Relaxed structures: Ni(001) on HfO2(111) (baddeleyite structure)

The metal film is strained to fit the substrate, and the learned potential PET-MAD placed it. DFT then relaxed the substrate's upper half and the film's two nearest planes, with the rest of the film rigid.

The interface (12 Hf, 32 Ni and 24 O atoms), relaxed in r2SCAN+rVV10:
68
Lattice="7.2666 0 0 -3.1012 6.7019 0 0 0 25.5958" pbc="T T F"
O 3.306 3.54 5.5
O -1.061 2.864 5.762
O 1.013 5.406 5.832
O -2.454 6.222 6.024
Hf 2.962 5.239 6.432
Hf -0.739 4.831 6.505
Hf 4.325 2.302 6.684
Hf 0.366 1.568 6.77
O 5.73 0.674 7.08
O 2.417 1.566 7.152
O 4.611 4.088 7.614
O 0.294 3.426 7.744
O -0.493 5.786 8.302
O 2.439 5.121 8.471
O 0.431 0.906 8.705
O 4.34 1.839 8.887
Hf 5.83 0.379 9.336
Hf 2.438 0.87 9.251
Hf 0.58 4.411 9.484
Hf 4.019 3.922 9.624
O 2.136 2.964 9.956
O -1.271 3.921 10.185
O 0.898 6.344 10.345
O 3.816 5.718 10.504
O 6.144 1.386 11.117
O 1.84 0.732 11.223
O 4.028 3.252 11.699
O 0.674 4.061 11.764
Hf 2.158 2.583 12.14
Hf -1.221 3.153 12.189
Hf 4.152 6.651 12.292
Hf 0.385 6.158 12.358
O -1.51 5.32 12.725
O 2.339 6.036 12.891
O 0.323 1.84 13.095
O 3.217 1.209 13.239
Ni -1.545 5.75 14.676
Ni 2.377 6.065 14.821
Ni 0.167 1.128 14.911
Ni 3.959 1.311 14.945
Ni 3.95 4.275 15.026
Ni 2.081 2.81 15.099
Ni 5.81 2.878 15.052
Ni 0.438 4.472 15.058
Ni 1.945 1.009 16.606
Ni 4.193 6.12 16.608
Ni 0.593 6.19 16.624
Ni 5.623 1.08 16.655
Ni 0.294 2.756 16.707
Ni -1.353 4.507 16.715
Ni 2.247 4.492 16.7
Ni 3.921 2.757 16.762
Ni 0.168 1.102 18.421
Ni 3.802 1.102 18.421
Ni 2.118 2.777 18.421
Ni 5.751 2.777 18.421
Ni 0.434 4.453 18.421
Ni 4.068 4.453 18.421
Ni -1.249 6.128 18.421
Ni 2.384 6.128 18.421
Ni 1.985 1.102 20.154
Ni 5.618 1.102 20.154
Ni 0.301 2.777 20.154
Ni 3.935 2.777 20.154
Ni -1.382 4.453 20.154
Ni 2.251 4.453 20.154
Ni 0.567 6.128 20.154
Ni 4.201 6.128 20.154

The substrate's slab alone (12 Hf and 24 O atoms), relaxed in r2SCAN+rVV10:
36
Lattice="7.2666 0 0 -3.1012 6.7019 0 0 0 25.5958" pbc="T T F"
O 3.306 3.54 5.5
O -1.061 2.864 5.762
O 1.013 5.406 5.832
O -2.454 6.222 6.024
Hf 2.962 5.239 6.432
Hf -0.739 4.831 6.505
Hf 4.325 2.302 6.684
Hf 0.366 1.568 6.77
O 5.73 0.674 7.08
O 2.417 1.566 7.152
O 4.611 4.088 7.614
O 0.294 3.426 7.744
O -0.493 5.786 8.302
O 2.439 5.121 8.471
O 0.431 0.906 8.705
O 4.34 1.839 8.887
Hf 5.83 0.379 9.336
Hf 2.438 0.87 9.251
Hf 0.58 4.411 9.484
Hf 3.976 3.911 9.625
O 2.12 2.938 9.939
O -1.277 3.876 10.133
O 0.872 6.367 10.354
O 3.803 5.709 10.532
O 6.12 1.36 11.09
O 1.801 0.697 11.213
O 4.008 3.23 11.7
O 0.701 4.105 11.739
Hf 2.099 2.476 12.145
Hf -1.201 3.216 12.067
Hf 4.056 6.659 12.323
Hf 0.361 6.244 12.393
O -1.483 5.262 12.807
O 2.307 6.079 13.001
O 0.22 1.923 13.073
O 3.118 1.24 13.326

The strained film alone (32 Ni atoms), relaxed in r2SCAN+rVV10:
32
Lattice="7.2666 0 0 -3.1012 6.7019 0 0 0 25.5958" pbc="T T F"
Ni 2.681 1.092 15.624
Ni 6.315 1.092 15.624
Ni 0.998 2.767 15.624
Ni 4.631 2.767 15.624
Ni -0.686 4.443 15.624
Ni 2.947 4.443 15.624
Ni -2.37 6.118 15.624
Ni 1.264 6.118 15.624
Ni 0.864 1.092 17.285
Ni 4.498 1.092 17.285
Ni -0.819 2.767 17.285
Ni 2.814 2.767 17.285
Ni 1.13 4.443 17.285
Ni 4.764 4.443 17.285
Ni -0.553 6.118 17.285
Ni 3.08 6.118 17.285
Ni 2.68 1.091 19.041
Ni 6.313 1.091 19.041
Ni 0.996 2.766 19.041
Ni 4.63 2.766 19.041
Ni -0.687 4.442 19.041
Ni 2.946 4.442 19.041
Ni -2.371 6.117 19.041
Ni 1.262 6.117 19.041
Ni 0.863 1.091 20.774
Ni 4.497 1.091 20.774
Ni -0.82 2.766 20.774
Ni 2.813 2.766 20.774
Ni 1.129 4.442 20.774
Ni 4.763 4.442 20.774
Ni -0.554 6.117 20.774
Ni 3.079 6.117 20.774
